Relaxed crystal structures

Ag16CdZn7Si8Se32 (I-4), relaxed in r2SCANh:
{"group": "I-4", "cell": {"a": 11.986, "c": 21.662}, "sites": [["Ag", "2a", 0, 0, 0], ["Ag", "2b", 0, 0, 0.5], ["Ag", "4f", 0, 0.5, 0.0001], ["Ag", "8g", 0.0021, 0.2497, 0.626], ["Ag", "8g", 0.0031, 0.2466, 0.1217], ["Ag", "8g", 0.2465, 0.7478, 0.7516], ["Cd", "2c", 0, 0.5, 0.25], ["Zn", "2d", 0, 0.5, 0.75], ["Zn", "4e", 0, 0, 0.2497], ["Zn", "8g", 0.2483, 0.7502, 0.4995], ["Si", "8g", 0.0001, 0.749, 0.8756], ["Si", "8g", 0.0034, 0.2472, 0.3761], ["Se", "8g", 0.1023, 0.8668, 0.3146], ["Se", "8g", 0.1034, 0.8677, 0.8158], ["Se", "8g", 0.1035, 0.3685, 0.8153], ["Se", "8g", 0.1141, 0.3617, 0.3194], ["Se", "8g", 0.1153, 0.6472, 0.4349], ["Se", "8g", 0.1167, 0.1477, 0.9363], ["Se", "8g", 0.1183, 0.6453, 0.9354], ["Se", "8g", 0.1195, 0.142, 0.436]]}

Ag16Zn8ZrSi7Se32 (I-4), relaxed in r2SCANh:
{"group": "I-4", "cell": {"a": 11.982, "c": 21.759}, "sites": [["Ag", "2a", 0, 0, 0], ["Ag", "2b", 0, 0, 0.5], ["Ag", "4f", 0, 0.5, 0.0025], ["Ag", "8g", 0.0016, 0.2494, 0.1237], ["Ag", "8g", 0.0029, 0.7473, 0.6269], ["Ag", "8g", 0.2448, 0.7451, 0.7491], ["Zn", "8g", 0.0016, 0.2496, 0.8761], ["Zn", "8g", 0.0042, 0.7592, 0.3787], ["Zr", "2c", 0, 0.5, 0.25], ["Si", "2d", 0, 0.5, 0.75], ["Si", "4e", 0, 0, 0.2495], ["Si", "8g", 0.2482, 0.2512, 0.4991], ["Se", "8g", 0.1018, 0.6177, 0.8106], ["Se", "8g", 0.1033, 0.1174, 0.3099], ["Se", "8g", 0.1045, 0.117, 0.8109], ["Se", "8g", 0.1132, 0.6327, 0.3151], ["Se", "8g", 0.1309, 0.3528, 0.4378], ["Se", "8g", 0.1312, 0.8525, 0.9413], ["Se", "8g", 0.1324, 0.3546, 0.9411], ["Se", "8g", 0.1372, 0.8608, 0.442]]}

Ag2ZnZrSe4 (I-4), no spin, relaxed in r2SCANh:
{"group": "I-4", "cell": {"a": 6.035, "c": 11.605}, "sites": [["Ag", "2a", 0, 0, 0], ["Ag", "2c", 0, 0.5, 0.25], ["Zn", "2b", 0, 0, 0.5], ["Zr", "2d", 0, 0.5, 0.75], ["Se", "8g", 0.2262, 0.2433, 0.622]]}

Ag16Zn8GeSi7Se32 (I-4), relaxed in r2SCANh:
{"group": "I-4", "cell": {"a": 11.981, "c": 21.584}, "sites": [["Ag", "2a", 0, 0, 0], ["Ag", "2b", 0, 0, 0.5], ["Ag", "4f", 0, 0.5, 0.0014], ["Ag", "8g", 0.0004, 0.2478, 0.1234], ["Ag", "8g", 0.0014, 0.2499, 0.6255], ["Ag", "8g", 0.2482, 0.7495, 0.7501], ["Zn", "8g", 0.0002, 0.749, 0.8753], ["Zn", "8g", 0.0011, 0.2482, 0.3753], ["Ge", "2c", 0, 0.5, 0.25], ["Si", "2d", 0, 0.5, 0.75], ["Si", "4e", 0, 0, 0.2495], ["Si", "8g", 0.2494, 0.7503, 0.4998], ["Se", "8g", 0.1041, 0.3828, 0.8103], ["Se", "8g", 0.1039, 0.8821, 0.3095], ["Se", "8g", 0.1038, 0.882, 0.8106], ["Se", "8g", 0.109, 0.3794, 0.3124], ["Se", "8g", 0.1316, 0.147, 0.9406], ["Se", "8g", 0.1322, 0.645, 0.9405], ["Se", "8g", 0.1321, 0.6468, 0.4393], ["Se", "8g", 0.1332, 0.1443, 0.4401]]}

Ag16HgZn7Si8Se32 (I-4), relaxed in r2SCANh:
{"group": "I-4", "cell": {"a": 11.989, "c": 21.658}, "sites": [["Ag", "2a", 0, 0, 0], ["Ag", "2b", 0, 0, 0.5], ["Ag", "4f", 0, 0.5, 0.0003], ["Ag", "8g", 0.0026, 0.2492, 0.6258], ["Ag", "8g", 0.0035, 0.2456, 0.1215], ["Ag", "8g", 0.2457, 0.7476, 0.7516], ["Hg", "2c", 0, 0.5, 0.25], ["Zn", "2d", 0, 0.5, 0.75], ["Zn", "4e", 0, 0, 0.2498], ["Zn", "8g", 0.248, 0.7501, 0.4994], ["Si", "8g", 0.0001, 0.2513, 0.8757], ["Si", "8g", 0.0034, 0.2473, 0.3761], ["Se", "8g", 0.1022, 0.8664, 0.3144], ["Se", "8g", 0.103, 0.8674, 0.8158], ["Se", "8g", 0.1036, 0.369, 0.8156], ["Se", "8g", 0.1153, 0.647, 0.4347], ["Se", "8g", 0.1155, 0.3615, 0.3199], ["Se", "8g", 0.1167, 0.148, 0.9365], ["Se", "8g", 0.1183, 0.6452, 0.9355], ["Se", "8g", 0.1196, 0.1421, 0.436]]}

Ag16Zn8TiSi7Se32 (I-4), relaxed in r2SCANh:
{"group": "I-4", "cell": {"a": 11.963, "c": 21.674}, "sites": [["Ag", "2a", 0, 0, 0], ["Ag", "2b", 0, 0, 0.5], ["Ag", "4f", 0, 0.5, 0.0022], ["Ag", "8g", 0.0021, 0.2523, 0.6262], ["Ag", "8g", 0.0036, 0.7486, 0.1251], ["Ag", "8g", 0.2472, 0.252, 0.7507], ["Zn", "8g", 0.002, 0.7509, 0.8755], ["Zn", "8g", 0.0029, 0.244, 0.3773], ["Ti", "2c", 0, 0.5, 0.25], ["Si", "2d", 0, 0.5, 0.75], ["Si", "4e", 0, 0, 0.2497], ["Si", "8g", 0.2488, 0.7489, 0.4994], ["Se", "8g", 0.1024, 0.3819, 0.8106], ["Se", "8g", 0.1041, 0.8825, 0.3099], ["Se", "8g", 0.1062, 0.3737, 0.3119], ["Se", "8g", 0.1056, 0.8832, 0.8104], ["Se", "8g", 0.1317, 0.1466, 0.9405], ["Se", "8g", 0.1318, 0.6463, 0.4381], ["Se", "8g", 0.132, 0.6455, 0.941], ["Se", "8g", 0.1356, 0.1415, 0.4412]]}

Ag16Zn8TiSi7Se32 (I-4), relaxed in HSE06:
{"group": "I-4", "cell": {"a": 11.988, "c": 21.895}, "sites": [["Ag", "2a", 0, 0, 0], ["Ag", "2b", 0, 0, 0.5], ["Ag", "4f", 0, 0.5, 0.0019], ["Ag", "8g", 0.0019, 0.2519, 0.6259], ["Ag", "8g", 0.0029, 0.7492, 0.1252], ["Ag", "8g", 0.2473, 0.2516, 0.7509], ["Zn", "8g", 0.0016, 0.7509, 0.8754], ["Zn", "8g", 0.0026, 0.2443, 0.3773], ["Ti", "2c", 0, 0.5, 0.25], ["Si", "2d", 0, 0.5, 0.75], ["Si", "4e", 0, 0, 0.2499], ["Si", "8g", 0.2489, 0.251, 0.0006], ["Se", "8g", 0.1028, 0.3826, 0.8103], ["Se", "8g", 0.1042, 0.8829, 0.3098], ["Se", "8g", 0.1055, 0.8834, 0.8099], ["Se", "8g", 0.1061, 0.3747, 0.3118], ["Se", "8g", 0.1323, 0.1463, 0.9407], ["Se", "8g", 0.1323, 0.6461, 0.4386], ["Se", "8g", 0.1324, 0.6456, 0.9411], ["Se", "8g", 0.1358, 0.1418, 0.4414]]}

Ag16Zn8Si8Se31S (P1), relaxed in r2SCANh:
{"group": "P1", "cell": {"a": 11.986, "b": 11.967, "c": 13.654, "alpha": 63.96, "beta": 63.96, "gamma": 89.98}, "sites": [["Ag", "1a", 0, 0, 0], ["Ag", "1a", 0.8824, 0.1167, 0.2316], ["Ag", "1a", -0.0035, -0.0018, 0.4897], ["Ag", "1a", 0.8717, 0.1232, 0.739], ["Ag", "1a", -0.0036, 0.4958, -0.0094], ["Ag", "1a", 0.872, 0.6221, 0.2372], ["Ag", "1a", -0.0028, 0.5013, 0.4871], ["Ag", "1a", 0.8722, 0.621, 0.7387], ["Ag", "1a", 0.4994, -0.0034, -0.0115], ["Ag", "1a", 0.3725, 0.122, 0.2396], ["Ag", "1a", 0.4964, -0.0045, 0.4904], ["Ag", "1a", 0.3709, 0.1194, 0.7391], ["Ag", "1a", 0.4973, 0.4962, -0.0099], ["Ag", "1a", 0.3711, 0.6219, 0.239], ["Ag", "1a", 0.4974, 0.4971, 0.4897], ["Ag", "1a", 0.3689, 0.6176, 0.7422], ["Zn", "1a", 0.2438, 0.2383, -0.0045], ["Zn", "1a", 0.2461, 0.2461, 0.4912], ["Zn", "1a", 0.2469, 0.7466, -0.0093], ["Zn", "1a", 0.2463, 0.7466, 0.491], ["Zn", "1a", 0.7471, 0.2455, -0.0088], ["Zn", "1a", 0.7473, 0.2453, 0.4904], ["Zn", "1a", 0.7472, 0.7456, -0.0085], ["Zn", "1a", 0.7463, 0.7465, 0.4906], ["Si", "1a", 0.1221, 0.8756, 0.2382], ["Si", "1a", 0.1203, 0.8704, 0.7426], ["Si", "1a", 0.1211, 0.37, 0.2409], ["Si", "1a", 0.1209, 0.3691, 0.7424], ["Si", "1a", 0.6217, 0.8712, 0.2408], ["Si", "1a", 0.6213, 0.87, 0.7414], ["Si", "1a", 0.6218, 0.3699, 0.2416], ["Si", "1a", 0.6207, 0.3701, 0.7414], ["S", "1a", 0.0847, 0.045, 0.1234], ["Se", "1a", 0.6806, 0.9171, 0.3596], ["Se", "1a", 0.2855, 0.3134, 0.12], ["Se", "1a", 0.9441, 0.711, 0.3569], ["Se", "1a", 0.0772, 0.0481, 0.6211], ["Se", "1a", 0.6806, 0.9148, 0.8604], ["Se", "1a", 0.286, 0.314, 0.6205], ["Se", "1a", 0.943, 0.7055, 0.861], ["Se", "1a", 0.0782, 0.5484, 0.1202], ["Se", "1a", 0.6794, 0.4151, 0.3613], ["Se", "1a", 0.2858, 0.8163, 0.1195], ["Se", "1a", 0.9431, 0.2062, 0.3577], ["Se", "1a", 0.078, 0.5474, 0.621], ["Se", "1a", 0.6792, 0.4143, 0.8613], ["Se", "1a", 0.285, 0.813, 0.6223], ["Se", "1a", 0.9437, 0.2035, 0.8629], ["Se", "1a", 0.5773, 0.0484, 0.1205], ["Se", "1a", 0.1789, 0.9165, 0.3606], ["Se", "1a", 0.786, 0.3115, 0.1223], ["Se", "1a", 0.4435, 0.7069, 0.3606], ["Se", "1a", 0.5779, 0.0478, 0.6205], ["Se", "1a", 0.1758, 0.9148, 0.8642], ["Se", "1a", 0.7865, 0.3155, 0.6191], ["Se", "1a", 0.443, 0.706, 0.8609], ["Se", "1a", 0.5779, 0.5479, 0.1211], ["Se", "1a", 0.1781, 0.4148, 0.3613], ["Se", "1a", 0.7879, 0.8174, 0.1185], ["Se", "1a", 0.4431, 0.2062, 0.3616], ["Se", "1a", 0.5772, 0.5484, 0.6211], ["Se", "1a", 0.1775, 0.4098, 0.865], ["Se", "1a", 0.786, 0.8139, 0.6203], ["Se", "1a", 0.443, 0.205, 0.8605]]}

Ag16MgZn7Si8Se32 (I-4), relaxed in r2SCANh:
{"group": "I-4", "cell": {"a": 11.977, "c": 21.633}, "sites": [["Ag", "2a", 0, 0, 0], ["Ag", "2b", 0, 0, 0.5], ["Ag", "4f", 0, 0.5, 0.5001], ["Ag", "8g", 0.0004, 0.2508, 0.6253], ["Ag", "8g", 0.0009, 0.2498, 0.1238], ["Ag", "8g", 0.2481, 0.2514, 0.7488], ["Mg", "2c", 0, 0.5, 0.25], ["Zn", "2d", 0, 0.5, 0.75], ["Zn", "4e", 0, 0, 0.2499], ["Zn", "8g", 0.2493, 0.7497, 0.4997], ["Si", "8g", 0.0001, 0.75, 0.8753], ["Si", "8g", 0.002, 0.2476, 0.376], ["Se", "8g", 0.1035, 0.8681, 0.3153], ["Se", "8g", 0.1036, 0.3677, 0.815], ["Se", "8g", 0.1042, 0.868, 0.8154], ["Se", "8g", 0.1085, 0.363, 0.3171], ["Se", "8g", 0.1162, 0.6466, 0.435], ["Se", "8g", 0.1174, 0.1463, 0.9355], ["Se", "8g", 0.1178, 0.6458, 0.9353], ["Se", "8g", 0.1189, 0.1434, 0.436]]}
